Relaxed structures: P63/mmc Ti3AlC2(0001) on P63/mmc MoS2(0001)

1 cell of Ti3AlC2(0001) on 1 of MoS2(0001), with [2-1-10] along [11-20]; the film is strained by +3.5% and +3.5% in the plane and −1.9% along its normal. The learned potential PET-MAD placed the film on the substrate, for up to three pairs of terminations. DFT then relaxed up to 6 Å on each side of the interface, with the rest of the substrate held and the rest of the film rigid, and the same atoms of each slab alone.

The interface (2 Al, 4 C, 4 Mo, 8 S and 6 Ti atoms), relaxed in r2SCAN+rVV10:
24
Lattice="3.1748 0 0 -1.5874 2.7494 0 0 0 53.76" pbc="T T F"
S 1.586 0.918 7.204
Mo -0.002 1.833 8.759
S 1.585 0.918 10.315
S 0 1.833 13.365
Mo 1.587 0.916 14.92
S 0 1.833 16.476
S 1.587 0.916 19.566
Mo 0 1.833 21.122
S 1.587 0.916 22.677
S 0.021 1.842 25.734
Mo 1.61 0.924 27.275
S 0.019 1.844 28.926
Ti 1.622 0.919 30.62
C 0.025 0.009 31.703
Ti 0.028 1.84 32.923
C 1.614 0.925 34.225
Ti 0.028 0.007 35.251
Al 0.028 1.84 37.508
Ti 0.028 0.007 39.765
C 1.616 0.924 40.802
Ti 0.027 1.84 42.068
C 0.028 0.007 43.335
Ti 1.614 0.924 44.379
Al 0.034 1.84 46.584

The strained slab of P63/mmc Ti3AlC2(0001) alone (2 Al, 4 C and 6 Ti atoms), relaxed in r2SCAN+rVV10:
12
Lattice="3.1748 0 0 -1.5874 2.7494 0 0 0 30.24" pbc="T T F"
Ti 1.628 0.925 7.133
C 0.039 0.009 8.085
Ti 0.038 1.843 9.415
C 1.626 0.926 10.675
Ti 0.038 0.01 11.713
Al 0.038 1.842 13.969
Ti 0.038 0.009 16.226
C 1.626 0.926 17.263
Ti 0.036 1.842 18.529
C 0.037 0.009 19.797
Ti 1.624 0.926 20.84
Al 0.044 1.842 23.045
